Relaxed structures from a DFT study of these cases:
- an O vacancy with added S near the interface of amorphous SiO2 on amorphous InGaZnO4 (model 2)
- an O vacancy near the interface of amorphous SiO2 on amorphous InGaZnO4 (model 2)

They can include metastable forms and reference structures, such as a clean host or a free molecule. Learned potentials proposed many of the starting structures, and made any amorphous part.

A periodic cell (Ga20In20O149SSi35Zn20, charge +2), relaxed in r2SCAN:
245
Lattice="11 0 0 0 11 0 0 0 26.7144" pbc="T T T"
In 0.075 9.05 0.032
O 6.986 1.433 0.08
In 8.62 6.174 0.11
Zn 8.965 1.068 0.211
O 3.474 9.085 0.167
Zn 10.62 3.501 0.59
S 6.785 4.324 0.678
O 6.827 7.223 0.844
O 6.92 9.766 0.958
Ga 2.571 10.549 1.127
O 9.795 10.51 1.066
O 9.795 7.753 1.226
Zn 2.695 7.592 1.271
Zn 6.075 0.459 1.49
Zn 2.305 2.571 1.654
O 3.997 6.248 1.669
O 9.489 2.354 1.783
O 1.449 9.191 1.846
O 4.252 0.03 1.868
O 0.973 4.068 1.996
O 9.158 5.347 2.116
O 1.636 0.862 2.193
Zn 10.787 6.463 2.332
In 8.514 9.162 2.289
Zn 10.562 0.721 2.453
In 5.805 6.565 2.547
In 7.901 3.36 2.696
O 3.53 3.29 2.903
O 1.551 6.83 2.898
O 6.553 1.786 3.246
In 2.887 5.22 3.17
O 7.548 7.602 3.501
Ga 4.537 10.193 3.504
O 8.941 10.775 3.573
O 6.812 5.048 3.725
Ga 1.607 8.575 3.665
O 3.506 8.705 3.735
In 0.091 3.6 3.807
O 6.347 10.104 3.805
Ga 8.557 5.955 3.858
Zn 4.766 2.327 3.988
O 0.118 1.598 4.206
Zn 1.914 0.832 4.312
O 9.16 4.007 4.415
O 4.465 6.222 4.392
O 10.16 6.681 4.413
O 3.86 0.572 4.546
Ga 7.323 0.573 4.505
O 0.884 9.999 4.646
O 1.569 4.631 5.051
Zn 10.076 0.034 5.169
Zn 6.895 8.596 5.152
Ga 5.731 5.12 5.35
Ga 3.715 7.661 5.443
O 1.785 7.757 5.55
O 4.573 3.592 5.553
O 8.643 1.314 5.659
O 5.024 8.96 5.978
Ga 2.774 3.602 6.112
O 8.33 9.544 6.102
O 6.211 0.922 6.223
O 2.276 1.809 6.202
In 0.255 6.304 6.164
O 6.631 6.711 6.156
In 9.038 3.246 6.448
O 7.032 4.19 6.427
Ga 1.088 9.454 6.488
In 4.351 10.985 6.537
O 10.969 10.966 6.928
O 3.969 6.606 7.007
O 9.533 5.301 7.089
Zn 7.899 0.368 7.336
Zn 6.148 2.654 7.272
Ga 7.731 5.776 7.338
O 2.681 9.882 7.28
Ga 0.874 1.486 7.411
O 10.871 3.018 7.459
Zn 5.532 7.699 7.524
O 10.872 8.299 7.459
Ga 9.048 8.806 7.606
O 2.813 4.073 7.879
O 8.011 2.245 8.143
O 1.066 6.054 8.199
Ga 2.967 5.923 8.364
O 8.198 7.372 8.374
O 4.431 0.615 8.58
Zn 0.074 4.446 8.781
O 8.369 10.1 8.793
Zn 3.367 2.475 8.851
O 5.385 3.047 8.995
O 5.402 8.747 9.044
O 1.691 1.427 9.063
O 7.189 5.206 9.072
Ga 0.662 7.8 9.248
In 3.515 9.704 9.197
O 2.571 7.725 9.533
Ga 8.589 2.664 9.837
O 4.167 5.736 9.8
Ga 8.708 6.139 9.835
Ga 5.652 4.631 9.932
O 0.496 9.564 10.034
O 9.972 1.481 10.118
Zn 9.806 10.545 10.064
O 9.476 4.349 10.171
O 10.321 7.047 10.239
In 6.992 8.902 10.341
In 5.265 1.306 10.466
Ga 0.698 1.962 10.502
O 3.685 2.639 10.818
O 1.031 3.803 10.769
O 7.333 2.112 11.102
Ga 3.704 7.064 11.129
O 3.486 10.601 11.068
O 7.875 7.089 11.189
O 6.074 10.59 11.329
O 8.7 9.716 11.536
Ga 2.722 3.917 11.634
In 1.557 10.104 11.747
O 5.901 4.713 11.752
Zn 10.548 4.611 11.937
O 5.309 7.854 11.854
O 0.908 1.097 12.087
O 2.98 5.672 12.224
In 9.644 7.937 12.265
O 2.709 8.258 12.258
In 7.579 0.351 12.508
Zn 6.935 3.368 12.679
O 10.803 6.283 12.787
In 6.69 6.382 12.79
In 4.381 9.624 12.788
Zn 1.48 7.028 13.167
O 0.299 9.04 13.286
O 2.586 3.388 13.389
O 6.152 1.839 13.486
O 8.102 4.72 13.5
O 10.355 3.461 13.62
O 9.002 0.751 13.832
O 8.176 7.554 13.833
O 2.43 10.471 13.793
In 0.953 2.074 13.9
O 5.631 10.482 14.178
In 3.465 5.032 14.266
O 5.271 6.189 14.397
Si 1.123 9.835 14.483
Si 9.177 4.098 14.583
Si 5.606 0.996 14.775
O 0.163 0.06 14.987
O 2.158 6.477 15.032
Si 9.516 0.001 15.14
O 4.144 1.514 15.252
O 8.931 9.519 15.294
O 8.295 3.036 15.431
Si 8.159 8.114 15.356
O 4.01 8.211 15.57
O 1.647 2.487 15.727
O 9.837 5.047 15.737
Si 5.29 7.217 15.693
O 1.417 8.882 15.74
O 6.586 8.139 15.767
Si 2.508 7.733 16.022
O 6.602 1.162 16.053
Si 3.164 2.405 16.165
O 3.877 3.977 16.164
O 9.191 0.803 16.493
Si 7.985 1.876 16.513
O 8.873 7.271 16.511
O 5.094 6.214 16.945
Si 9.377 5.853 17.078
Si 4.646 4.746 17.442
O 2.537 7.446 17.59
O 3.16 1.956 17.698
O 5.901 3.876 17.877
O 8.191 5.091 17.869
O 7.979 2.448 18.02
O 10.525 6.154 18.171
O 0.728 0.816 18.392
Si 7.388 3.858 18.527
O 3.637 4.856 18.668
Si 2.002 1.785 18.811
Si 2.538 7.924 19.14
O 9.804 9.806 19.227
O 1.405 3.209 19.281
O 2.932 9.477 19.321
Si 10.816 0.07 19.526
Si 10.831 6.569 19.716
O 1.087 7.574 19.726
O 2.852 1.069 19.998
O 3.599 7.087 20.002
O 7.367 3.939 20.139
Si 3.797 5.503 20.157
O 9.904 1.174 20.311
O 9.664 7.454 20.439
O 0.141 5.188 20.527
Si 2.509 10.561 20.462
Si 9.253 9.02 20.584
O 0.912 10.482 20.577
Si 1.271 4.026 20.674
O 5.28 5.37 20.719
O 2.677 4.759 21.049
O 7.664 9.065 20.97
Si 6.463 4.504 21.366
Si 9.336 0.643 21.741
O 7.71 0.582 21.824
O 0.979 2.905 21.807
O 9.777 10.033 21.808
O 3.148 10.292 21.894
O 5.728 3.29 22.146
Si 7.213 10.057 22.204
O 7.315 5.439 22.352
O 5.636 9.859 22.369
O 9.954 1.587 22.896
Si 4.311 10.554 22.955
O 4.662 1.108 23.189
Si 0.394 2.287 23.165
O 9.661 5.104 23.419
O 8.767 7.5 23.367
Si 5.125 2.611 23.455
Si 8.281 5.953 23.538
O 7.864 9.856 23.697
O 1.262 1.184 24.014
O 3.792 3.348 24.086
O 0.419 3.481 24.25
O 1.021 6.006 24.295
Si 8.877 8.782 24.358
O 3.799 9.925 24.351
Si 10.815 4.939 24.513
O 6.302 2.716 24.596
O 10.344 9.214 24.823
O 3.323 7.332 24.885
O 7.662 5.777 25.005
Si 2.126 6.368 25.42
Si 4.005 8.722 25.396
O 5.608 8.545 25.532
Si 1.069 1.237 25.631
Si 3.316 3.441 25.624
O 8.18 8.379 25.809
O 2.787 4.932 25.944
O 10.281 4.975 26.072
O 10.639 1.782 26.166
O 2.163 2.395 26.221
Si 6.169 2.709 26.197
O 1.481 10.822 26.307
O 4.56 2.822 26.521
O 1.352 7.157 26.61
Si 6.775 8.54 26.609

A periodic cell (Ga20In20O149SSi35Zn20, charge +2), relaxed in r2SCAN:
245
Lattice="11 0 0 0 11 0 0 0 26.7144" pbc="T T T"
O 6.956 1.409 0.015
In 0.045 9.041 0.028
In 8.636 6.133 0.118
Zn 8.955 1.084 0.217
O 3.487 9.092 0.157
Zn 10.633 3.49 0.601
S 6.814 4.29 0.695
O 6.826 7.156 0.819
O 6.895 9.687 0.898
Zn 5.882 0.291 1.097
Ga 2.529 10.536 1.122
O 9.765 10.514 1.063
O 9.773 7.761 1.229
Zn 2.694 7.586 1.257
Zn 2.307 2.567 1.67
O 3.999 6.25 1.671
O 9.486 2.35 1.778
O 1.433 9.18 1.839
O 4.212 0.046 1.854
O 0.98 4.061 1.996
O 9.178 5.351 2.135
O 1.619 0.858 2.188
Zn 10.784 6.501 2.348
In 8.486 9.191 2.289
Zn 10.554 0.727 2.463
In 5.805 6.571 2.55
In 7.923 3.368 2.733
O 3.509 3.291 2.939
O 1.552 6.836 2.913
In 2.891 5.232 3.176
O 6.587 1.909 3.404
O 7.542 7.627 3.485
Ga 4.572 10.229 3.5
O 8.969 10.797 3.577
O 6.828 5.08 3.736
Ga 1.624 8.586 3.663
O 3.524 8.742 3.727
In 0.113 3.613 3.819
O 6.378 10.13 3.796
Ga 8.562 5.982 3.864
Zn 4.792 2.369 4.005
O 0.131 1.611 4.218
Zn 1.927 0.846 4.314
O 9.19 4.028 4.436
O 4.474 6.24 4.394
O 10.15 6.724 4.432
O 3.876 0.594 4.542
Ga 7.332 0.611 4.514
O 0.895 10.011 4.646
O 1.575 4.652 5.068
Zn 6.909 8.62 5.148
Zn 10.085 0.025 5.182
Ga 5.746 5.142 5.359
Ga 3.731 7.683 5.439
O 1.803 7.774 5.549
O 4.582 3.625 5.583
O 8.668 1.304 5.691
O 5.041 8.98 5.974
Ga 2.783 3.623 6.124
O 8.362 9.543 6.092
O 2.295 1.825 6.208
In 0.263 6.321 6.166
O 6.649 6.729 6.161
O 6.229 0.923 6.258
O 7.05 4.207 6.431
In 4.36 0.005 6.538
In 9.052 3.254 6.455
Ga 1.108 9.461 6.487
O 10.992 10.975 6.93
O 3.982 6.628 7.009
O 9.552 5.311 7.111
Zn 6.156 2.674 7.271
Ga 7.747 5.789 7.344
O 2.698 9.895 7.281
Zn 7.903 0.381 7.356
Ga 0.891 1.498 7.413
O 10.884 3.025 7.465
Zn 5.547 7.718 7.522
O 10.89 8.312 7.462
Ga 9.064 8.815 7.605
O 2.814 4.089 7.894
O 8.018 2.266 8.153
O 1.081 6.072 8.202
Ga 2.981 5.941 8.365
O 8.213 7.386 8.38
O 4.435 0.631 8.587
Zn 0.081 4.465 8.775
O 8.385 10.109 8.792
Zn 3.378 2.49 8.857
O 5.393 3.063 8.997
O 5.418 8.767 9.042
O 1.703 1.438 9.067
O 7.201 5.221 9.078
In 3.529 9.719 9.2
Ga 0.676 7.813 9.252
O 2.586 7.742 9.538
Ga 8.601 2.681 9.844
O 4.18 5.753 9.802
Ga 8.723 6.151 9.839
Ga 5.664 4.647 9.935
O 0.509 9.577 10.036
O 9.981 1.493 10.123
Zn 9.819 10.556 10.066
O 9.488 4.363 10.178
O 10.336 7.06 10.245
In 7.006 8.912 10.342
In 5.277 1.317 10.469
Ga 0.707 1.975 10.504
O 3.699 2.651 10.824
O 1.042 3.814 10.774
O 7.343 2.125 11.106
Ga 3.715 7.076 11.132
O 3.499 10.612 11.073
O 7.888 7.101 11.194
O 6.088 10.6 11.329
O 8.713 9.727 11.537
Ga 2.732 3.928 11.638
O 5.909 4.726 11.757
In 1.569 10.116 11.75
Zn 10.562 4.624 11.939
O 5.321 7.866 11.854
O 0.919 1.107 12.088
O 2.99 5.684 12.226
In 9.655 7.949 12.27
O 2.721 8.269 12.262
In 7.592 0.362 12.507
Zn 6.94 3.379 12.683
O 10.814 6.294 12.792
In 6.701 6.393 12.793
In 4.393 9.634 12.79
Zn 1.491 7.04 13.171
O 0.311 9.05 13.29
O 2.597 3.399 13.393
O 6.162 1.847 13.487
O 8.109 4.729 13.503
O 10.362 3.469 13.618
O 9.012 0.755 13.835
O 8.186 7.564 13.837
O 2.441 10.483 13.796
In 0.962 2.084 13.9
O 5.642 10.488 14.181
In 3.476 5.043 14.267
O 5.281 6.203 14.399
Si 1.135 9.846 14.486
Si 9.184 4.105 14.582
Si 5.615 1.002 14.776
O 0.174 0.07 14.991
O 2.17 6.489 15.035
Si 9.527 0.008 15.143
O 4.153 1.522 15.25
O 8.947 9.524 15.3
O 8.303 3.041 15.43
Si 8.17 8.122 15.361
O 4.021 8.222 15.578
O 1.655 2.496 15.728
O 9.846 5.052 15.737
Si 5.301 7.228 15.697
O 1.429 8.893 15.744
O 6.598 8.149 15.772
Si 2.519 7.744 16.027
O 6.61 1.168 16.054
Si 3.173 2.412 16.163
O 3.887 3.984 16.162
O 9.2 0.81 16.495
Si 7.994 1.882 16.511
O 8.882 7.275 16.515
O 5.104 6.222 16.946
Si 9.385 5.856 17.078
Si 4.653 4.753 17.441
O 2.543 7.454 17.595
O 3.168 1.959 17.695
O 5.907 3.882 17.877
O 8.198 5.096 17.87
O 7.987 2.453 18.018
O 10.537 6.151 18.169
O 0.734 0.817 18.389
Si 7.394 3.862 18.526
O 3.638 4.863 18.662
Si 2.008 1.787 18.806
Si 2.54 7.929 19.145
O 9.815 9.802 19.218
O 1.409 3.212 19.274
O 2.936 9.481 19.331
Si 10.819 0.071 19.52
Si 10.838 6.567 19.714
O 1.089 7.578 19.729
O 2.857 1.074 19.995
O 3.599 7.089 20.008
O 7.372 3.936 20.137
Si 3.8 5.505 20.152
O 9.898 1.168 20.304
O 9.664 7.449 20.429
O 0.149 5.188 20.527
Si 2.51 10.569 20.466
Si 9.257 9.015 20.572
O 0.913 10.492 20.579
Si 1.278 4.024 20.669
O 5.287 5.375 20.704
O 7.665 9.062 20.949
O 2.686 4.754 21.046
Si 6.458 4.497 21.357
Si 9.338 0.635 21.736
O 7.712 0.573 21.828
O 0.986 2.896 21.797
O 9.777 10.025 21.801
O 3.144 10.307 21.902
O 5.703 3.284 22.122
Si 7.213 10.045 22.189
O 5.633 9.858 22.346
O 7.305 5.421 22.357
O 9.96 1.58 22.888
Si 4.319 10.556 22.952
O 4.681 1.104 23.204
Si 0.402 2.275 23.155
O 8.787 7.466 23.346
Si 5.116 2.621 23.444
O 9.653 5.058 23.414
Si 8.283 5.926 23.536
O 7.854 9.816 23.682
O 1.262 1.169 24.008
O 3.773 3.341 24.072
O 0.441 3.469 24.242
O 0.997 6.003 24.289
Si 8.881 8.749 24.334
O 3.82 9.922 24.352
Si 10.81 4.915 24.506
O 6.296 2.766 24.578
O 10.337 9.206 24.812
O 3.288 7.33 24.868
O 7.672 5.755 25.005
Si 2.102 6.362 25.414
Si 3.995 8.704 25.383
O 5.595 8.471 25.498
Si 1.059 1.228 25.624
Si 3.3 3.434 25.612
O 8.184 8.323 25.778
O 2.769 4.925 25.932
O 10.288 4.949 26.068
O 10.631 1.778 26.156
O 2.161 2.377 26.218
Si 6.167 2.734 26.178
O 1.458 10.807 26.297
O 4.556 2.825 26.504
O 1.338 7.151 26.61
Si 6.774 8.446 26.561

A periodic cell (Ga20In20O149SSi35Zn20, charge +3, net moment 1 μB), relaxed in r2SCAN:
245
Lattice="11 0 0 0 11 0 0 0 26.7144" pbc="T T T"
In 0.126 9.12 0.084
O 3.507 9.144 0.128
O 7.097 1.853 0.19
Zn 9.043 1.168 0.251
In 8.752 6.358 0.252
Zn 10.643 3.594 0.663
O 6.825 7.22 0.854
O 6.923 9.84 0.883
O 9.796 10.558 1.027
Ga 2.625 10.605 1.128
Zn 2.75 7.62 1.241
Zn 6.129 0.617 1.433
O 9.851 7.819 1.353
Zn 2.3 2.65 1.714
O 4.056 6.288 1.679
O 4.326 0.095 1.816
O 9.48 2.429 1.793
O 1.514 9.242 1.839
O 0.947 4.173 2.052
O 8.981 5.303 2.068
O 1.671 0.916 2.173
In 8.509 9.291 2.314
Zn 10.832 6.519 2.449
Zn 10.61 0.77 2.462
In 5.791 6.708 2.629
In 7.976 3.394 2.814
O 3.559 3.378 2.907
O 1.613 6.888 2.936
O 6.57 1.867 3.197
In 2.943 5.304 3.207
O 7.559 7.659 3.511
Ga 4.593 10.268 3.466
O 8.953 10.867 3.572
O 6.79 5.056 3.67
Ga 1.681 8.638 3.655
O 3.581 8.767 3.733
O 6.399 10.162 3.772
In 0.162 3.661 3.91
Ga 8.537 6.001 3.864
Zn 4.776 2.396 4.002
O 0.183 1.669 4.242
Zn 1.947 0.849 4.282
O 9.2 4.092 4.44
O 4.516 6.3 4.428
O 10.172 6.675 4.386
O 3.895 0.636 4.501
Ga 7.353 0.643 4.501
O 0.95 10.046 4.633
O 1.618 4.696 5.111
Zn 10.108 0.147 5.17
Zn 6.918 8.683 5.183
Ga 5.758 5.168 5.38
Ga 3.745 7.741 5.476
O 8.646 1.42 5.634
O 4.594 3.655 5.566
O 1.817 7.802 5.565
O 5.06 9.023 6.004
O 8.345 9.602 6.14
O 6.213 0.976 6.191
Ga 2.81 3.638 6.162
In 0.284 6.358 6.183
O 6.698 6.767 6.167
O 2.374 1.827 6.264
O 7.067 4.247 6.431
In 4.337 0.078 6.517
In 9.078 3.282 6.487
Ga 1.114 9.502 6.479
O 10.992 10.988 6.937
O 4.007 6.64 7.011
O 9.583 5.332 7.077
Zn 7.904 0.407 7.31
Zn 6.189 2.694 7.271
O 2.713 9.916 7.271
Ga 0.922 1.487 7.418
Ga 7.793 5.827 7.352
O 10.939 3.039 7.459
Zn 5.568 7.737 7.525
O 10.911 8.335 7.482
Ga 9.092 8.872 7.626
O 2.806 4.127 7.924
O 8.058 2.269 8.147
O 1.083 6.104 8.245
Ga 2.996 5.979 8.373
O 8.345 7.39 8.425
O 4.483 0.631 8.574
Zn 0.199 4.426 8.799
O 8.367 10.136 8.82
Zn 3.374 2.501 8.857
O 5.422 3.08 8.991
O 1.717 1.394 9.079
O 7.21 5.276 9.076
O 5.425 8.719 9.084
In 3.571 9.748 9.18
Ga 0.708 7.829 9.263
O 2.607 7.776 9.529
Ga 8.597 2.679 9.84
O 4.205 5.782 9.798
Ga 5.674 4.656 9.912
Ga 8.727 6.144 9.886
O 0.447 9.552 10.086
Zn 9.8 10.601 10.077
O 9.988 1.52 10.153
O 9.477 4.368 10.188
In 7.021 8.961 10.34
In 5.296 1.366 10.433
O 10.401 7.039 10.367
Ga 0.735 1.943 10.504
O 3.694 2.655 10.829
O 1.036 3.797 10.754
O 7.347 2.141 11.121
Ga 3.76 7.091 11.121
O 3.488 10.627 11.059
O 7.919 7.142 11.222
O 6.069 10.635 11.329
Ga 2.733 3.929 11.625
O 8.687 9.789 11.572
O 5.929 4.753 11.737
In 1.582 10.111 11.742
Zn 10.501 4.468 11.928
O 5.348 7.879 11.887
O 0.899 1.088 12.103
O 2.993 5.691 12.209
O 2.748 8.284 12.23
In 9.601 8.053 12.319
In 7.551 0.403 12.539
O 10.849 6.293 12.507
Zn 6.916 3.395 12.676
In 6.699 6.401 12.799
In 4.415 9.671 12.756
Zn 1.533 7.042 13.089
O 0.322 8.958 13.307
O 2.544 3.411 13.383
O 6.149 1.887 13.529
O 8.11 4.715 13.515
O 10.373 3.496 13.657
O 2.416 10.454 13.796
O 8.989 0.77 13.862
In 0.966 2.057 13.91
O 8.232 7.497 13.882
O 5.649 10.511 14.175
In 3.464 5.016 14.258
O 5.269 6.157 14.406
Si 1.122 9.809 14.495
Si 9.165 4.101 14.615
Si 5.606 1.015 14.799
O 2.102 6.468 14.944
O 0.146 0.026 14.978
Si 9.504 10.995 15.153
O 4.135 1.507 15.274
O 8.911 9.51 15.284
Si 8.144 8.106 15.389
O 8.321 3.031 15.48
O 3.978 8.152 15.591
O 1.633 2.454 15.746
O 9.803 5.096 15.744
Si 5.275 7.184 15.702
O 6.558 8.129 15.736
O 1.409 8.866 15.761
Si 2.465 7.676 15.992
O 6.602 1.167 16.079
Si 3.148 2.387 16.19
O 3.851 3.966 16.176
O 9.19 0.776 16.52
Si 7.993 1.858 16.544
O 8.817 7.288 16.586
O 5.106 6.183 16.962
Si 9.341 5.86 17.113
Si 4.646 4.713 17.448
O 2.454 7.274 17.536
O 3.152 1.937 17.724
O 5.903 3.832 17.863
O 8.179 5.067 17.91
O 7.991 2.42 18.057
O 10.495 6.151 18.197
O 0.707 0.799 18.405
Si 7.374 3.824 18.544
O 3.658 4.791 18.694
Si 2.004 1.732 18.841
Si 2.518 7.834 19.057
O 2.865 9.406 19.127
O 1.425 3.156 19.339
O 9.742 9.813 19.258
Si 10.805 0.041 19.535
Si 10.817 6.537 19.743
O 1.113 7.483 19.748
O 3.639 7.071 19.918
O 2.843 0.946 19.997
O 7.312 3.898 20.162
Si 3.78 5.492 20.157
O 9.964 1.158 20.383
Si 2.494 10.408 20.359
O 0.083 5.136 20.54
O 9.682 7.45 20.49
O 0.901 10.359 20.526
Si 9.259 9.015 20.627
Si 1.254 4.014 20.696
O 5.231 5.333 20.799
O 7.678 9.05 21.049
O 2.63 4.806 21.053
Si 6.384 4.401 21.386
O 3.171 9.926 21.726
Si 9.396 0.625 21.808
O 7.77 0.58 21.902
O 0.996 2.924 21.864
O 9.809 10.008 21.861
O 5.686 3.187 22.181
Si 7.243 10.067 22.266
O 7.23 5.306 22.436
O 5.667 9.938 22.422
O 4.215 1.078 22.78
Si 4.207 10.466 22.818
O 10.003 1.577 22.969
Si 0.43 2.311 23.225
Si 4.913 2.393 23.331
O 9.641 5.029 23.442
Si 8.272 5.852 23.491
O 8.678 7.396 23.462
O 7.892 9.802 23.754
O 1.317 1.236 24.075
O 3.751 3.277 24.084
O 0.449 3.521 24.305
O 0.966 6.075 24.295
O 3.791 9.948 24.29
Si 8.89 8.718 24.402
O 6.015 1.989 24.488
Si 10.817 4.965 24.543
O 3.303 7.384 24.843
O 10.361 9.08 24.866
O 7.717 5.58 25.081
Si 2.106 6.438 25.395
Si 4.007 8.765 25.36
O 5.615 8.527 25.501
Si 3.355 3.518 25.628
Si 1.146 1.307 25.693
S 6.318 4.883 25.736
O 8.173 8.267 25.84
Si 6.185 2.743 25.898
O 2.766 4.992 25.881
O 10.226 5.045 26.085
O 10.736 1.891 26.24
O 2.292 2.42 26.282
O 1.512 10.864 26.318
O 4.698 3.114 26.525
O 1.36 7.204 26.612
Si 6.751 8.553 26.619

A periodic cell (Ga20In20O149SSi35Zn20, charge +4), relaxed in r2SCAN:
245
Lattice="11 0 0 0 11 0 0 0 26.7144" pbc="T T T"
In 0.107 9.065 0.027
O 7.003 1.457 0.077
In 8.646 6.226 0.099
Zn 8.977 1.078 0.194
O 3.497 9.087 0.185
Zn 10.617 3.516 0.581
S 6.781 4.353 0.658
O 6.846 7.251 0.858
O 6.947 9.794 0.963
O 9.822 10.529 1.079
Ga 2.593 10.569 1.126
O 9.826 7.776 1.239
Zn 2.707 7.61 1.277
Zn 6.085 0.482 1.481
Zn 2.29 2.599 1.639
O 4.017 6.261 1.665
O 9.485 2.366 1.775
O 4.265 0.052 1.874
O 1.471 9.214 1.852
O 0.963 4.105 1.999
O 9.155 5.37 2.087
O 1.647 0.881 2.201
Zn 10.815 6.447 2.314
In 8.531 9.174 2.296
Zn 10.564 0.746 2.453
In 5.819 6.608 2.562
In 7.896 3.372 2.687
O 3.5 3.288 2.92
O 1.582 6.856 2.87
O 6.555 1.801 3.247
In 2.904 5.234 3.177
O 7.577 7.62 3.516
Ga 4.553 10.209 3.508
O 8.954 10.798 3.578
O 6.819 5.068 3.713
Ga 1.619 8.598 3.67
O 3.52 8.72 3.734
In 0.101 3.626 3.818
Ga 8.572 5.963 3.848
O 6.364 10.114 3.817
Zn 4.764 2.335 3.986
O 0.116 1.612 4.183
Zn 1.925 0.859 4.321
O 9.158 4.014 4.399
O 4.478 6.239 4.39
O 10.206 6.652 4.371
Ga 7.326 0.593 4.509
O 3.87 0.582 4.557
O 0.884 10.022 4.651
O 1.582 4.659 5.049
Zn 10.087 0.036 5.171
Zn 6.91 8.611 5.166
Ga 5.746 5.136 5.346
Ga 3.723 7.676 5.442
O 4.583 3.606 5.55
O 1.791 7.776 5.539
O 8.66 1.319 5.67
O 5.038 8.97 5.979
Ga 2.784 3.626 6.107
O 8.353 9.559 6.11
O 6.23 0.937 6.223
O 2.255 1.841 6.175
In 0.267 6.319 6.165
O 6.639 6.729 6.16
In 9.039 3.272 6.443
O 7.039 4.206 6.424
Ga 1.101 9.472 6.495
In 4.378 10.984 6.543
O 10.978 10.987 6.927
O 3.97 6.619 7.004
O 9.537 5.326 7.054
Zn 7.924 0.38 7.343
Zn 6.149 2.672 7.261
Ga 7.743 5.797 7.339
O 2.695 9.901 7.281
Ga 0.873 1.514 7.403
O 10.864 3.039 7.463
Zn 5.532 7.705 7.529
O 10.889 8.315 7.462
Ga 9.065 8.819 7.622
O 2.817 4.084 7.879
O 7.992 2.26 8.143
O 1.071 6.064 8.203
Ga 2.971 5.941 8.368
O 8.224 7.379 8.387
O 4.443 0.637 8.585
Zn 3.39 2.49 8.847
Zn 0.099 4.452 8.799
O 8.377 10.117 8.796
O 1.715 1.46 9.047
O 5.37 3.073 8.981
O 5.412 8.77 9.036
O 7.197 5.215 9.068
In 3.522 9.715 9.202
Ga 0.676 7.815 9.255
O 2.579 7.738 9.533
Ga 8.591 2.672 9.84
O 4.17 5.747 9.803
Ga 5.662 4.656 9.937
Ga 8.711 6.141 9.851
O 0.495 9.578 10.038
O 9.989 1.495 10.082
Zn 9.802 10.562 10.08
O 9.481 4.357 10.172
O 10.331 7.06 10.252
In 6.982 8.903 10.362
In 5.286 1.311 10.477
Ga 0.71 1.972 10.493
O 3.706 2.662 10.809
O 1.042 3.813 10.76
O 7.33 2.116 11.094
Ga 3.721 7.07 11.137
O 3.49 10.608 11.071
O 7.885 7.098 11.2
O 6.073 10.593 11.338
O 8.697 9.732 11.541
Ga 2.728 3.938 11.633
O 5.913 4.724 11.751
In 1.561 10.114 11.75
Zn 10.538 4.584 11.943
O 5.323 7.868 11.853
O 0.911 1.106 12.075
O 2.985 5.685 12.235
In 9.638 7.97 12.281
O 2.723 8.268 12.254
In 7.556 0.347 12.549
Zn 6.949 3.377 12.68
O 10.845 6.302 12.698
In 6.704 6.385 12.806
In 4.389 9.634 12.807
Zn 1.496 7.055 13.181
O 0.322 9.024 13.296
O 2.609 3.382 13.381
O 6.145 1.864 13.486
O 8.132 4.724 13.477
O 10.383 3.484 13.627
O 9.02 0.777 13.816
O 8.208 7.542 13.844
O 2.439 10.481 13.785
In 0.962 2.07 13.896
O 5.666 10.507 14.166
In 3.472 5.037 14.282
O 5.278 6.197 14.394
Si 1.137 9.845 14.49
Si 9.19 4.114 14.587
Si 5.616 1.018 14.784
O 0.174 0.079 14.967
O 2.159 6.499 15.021
Si 9.523 0.023 15.13
O 4.147 1.514 15.259
O 8.938 9.539 15.258
O 8.313 3.05 15.428
Si 8.175 8.13 15.361
O 4.019 8.22 15.559
O 1.669 2.533 15.709
O 9.839 5.087 15.723
Si 5.302 7.228 15.692
O 6.597 8.152 15.747
O 1.431 8.903 15.749
Si 2.519 7.748 16.027
O 6.616 1.187 16.052
Si 3.183 2.421 16.172
O 3.896 3.987 16.168
O 9.203 0.816 16.486
Si 8.002 1.895 16.518
O 8.892 7.307 16.526
O 5.108 6.227 16.942
Si 9.382 5.877 17.081
Si 4.661 4.762 17.452
O 2.549 7.454 17.59
O 3.144 1.961 17.698
O 5.91 3.883 17.883
O 8.188 5.11 17.851
O 8.002 2.468 18.021
O 10.53 6.156 18.176
O 0.721 0.833 18.394
Si 7.4 3.876 18.527
O 3.643 4.874 18.668
Si 1.994 1.801 18.822
Si 2.535 7.937 19.141
O 9.797 9.825 19.226
O 1.403 3.226 19.289
O 2.916 9.494 19.321
Si 10.801 0.094 19.523
Si 10.834 6.581 19.719
O 1.08 7.596 19.72
O 2.844 1.08 20.006
O 3.595 7.105 20.009
O 7.383 3.96 20.138
Si 3.802 5.522 20.158
O 9.891 1.195 20.314
O 9.662 7.466 20.439
O 0.149 5.208 20.541
Si 2.504 10.57 20.469
Si 9.254 9.03 20.576
O 0.898 10.515 20.587
Si 1.279 4.046 20.681
O 5.29 5.393 20.711
O 7.673 9.081 20.989
O 2.689 4.771 21.053
Si 6.465 4.517 21.356
Si 9.337 0.669 21.748
O 7.714 0.597 21.845
O 0.986 2.926 21.817
O 9.786 10.048 21.807
O 3.142 10.287 21.899
O 5.725 3.304 22.134
Si 7.21 10.074 22.216
O 7.313 5.446 22.358
O 5.637 9.872 22.394
O 9.967 1.597 22.908
Si 4.302 10.567 22.96
O 4.641 1.125 23.177
Si 0.406 2.302 23.17
Si 5.118 2.624 23.437
O 9.661 5.102 23.432
O 8.774 7.499 23.389
Si 8.283 5.95 23.533
O 7.879 9.863 23.704
O 1.278 1.199 24.02
O 3.797 3.367 24.09
O 0.429 3.49 24.267
O 1.025 6.024 24.301
Si 8.889 8.79 24.363
O 3.799 9.946 24.368
Si 10.826 4.95 24.517
O 6.303 2.715 24.578
O 10.356 9.226 24.827
O 3.337 7.345 24.894
O 7.657 5.789 25.012
Si 2.136 6.385 25.42
Si 4.018 8.736 25.398
O 5.624 8.571 25.539
Si 1.088 1.252 25.633
Si 3.326 3.464 25.625
O 8.198 8.387 25.821
O 2.791 4.95 25.955
O 10.285 4.999 26.076
O 10.659 1.79 26.18
O 2.181 2.409 26.235
Si 6.177 2.717 26.173
O 1.501 10.836 26.314
O 4.578 2.856 26.53
O 1.365 7.178 26.615
Si 6.788 8.566 26.616
